Relaxed point defects in Li3TaPd3S4 (P-43m)

Each is one defect in a periodic cell, named by the atoms that it adds and removes. Nearby atoms may have rearranged, and its site needn't be the most stable one. Unless it was free, the lattice is the bulk crystal's, which may come from another functional.

One S vacancy (Li18Pd18S23Ta6), relaxed in r2SCAN:
65
Lattice="-5.8212 0 -11.6423 -11.6423 -5.8212 -5.8212 -11.6423 5.8212 -5.8212" pbc="T T T"
Li -26.088 0.174 -20.288
S -21.961 -1.398 -18.862
S -24.595 1.429 -18.797
Li -20.363 -3.003 -17.478
Pd -20.337 -0.211 -17.455
Ta -23.279 -0.014 -17.471
Pd -17.484 2.849 -17.455
Li -20.335 2.886 -17.461
Pd -16.964 -3.352 -16.953
S -18.743 -1.535 -16.118
S -21.86 1.286 -16.105
S -16.117 1.305 -16.102
S -18.867 4.399 -16.101
Pd -23.27 -0.009 -14.56
Li -14.57 -0.023 -14.563
Li -17.507 2.922 -14.606
Li -11.739 2.96 -14.584
Li -20.392 -0.119 -14.53
Pd -17.567 -0.034 -14.539
Li -17.391 -2.854 -14.441
S -16.118 4.572 -13.151
S -16.146 -1.328 -12.963
S -10.273 -1.345 -13.027
S -18.943 1.359 -12.982
S -13.044 1.36 -13.027
Pd -17.452 2.963 -11.807
Pd -14.578 -5.728 -11.681
Li -14.564 -2.88 -11.651
Ta -11.67 -0.009 -11.665
Li -14.589 2.98 -11.724
Pd -17.646 -2.857 -11.634
Pd -11.502 -2.917 -11.592
Ta -17.526 0.049 -11.639
Pd -14.581 -0.009 -11.614
Pd -8.734 0.028 -11.599
Pd -11.707 2.899 -11.624
Pd -20.773 0.479 -11.164
S -13.008 -1.397 -10.295
S -18.967 -1.25 -10.3
S -10.327 1.332 -10.266
S -16.129 1.421 -10.315
S -13.052 4.476 -10.304
Pd -5.303 0.454 -9.143
Li -8.73 -0.076 -8.753
Pd -17.481 0.059 -8.76
Li -11.617 -3.007 -8.691
Pd -11.604 -0.16 -8.697
Li -14.561 -0.043 -8.744
Li -11.676 2.885 -8.718
S -7.174 1.359 -7.291
S -13.032 -4.475 -7.219
S -13.009 1.261 -7.181
S -10.297 4.372 -7.227
S -10.278 -1.509 -7.116
Pd -8.721 -0.018 -5.886
Ta -5.816 0.05 -5.889
Li -8.799 2.915 -5.851
Ta -11.634 -0.089 -5.816
Ta -11.662 5.768 -5.846
Li -8.627 -2.83 -5.745
S -7.132 -1.323 -4.497
S -4.497 1.432 -4.499
Li -5.803 -2.867 -2.924
Pd -5.808 0.036 -2.939
Li -2.91 0.046 -2.909
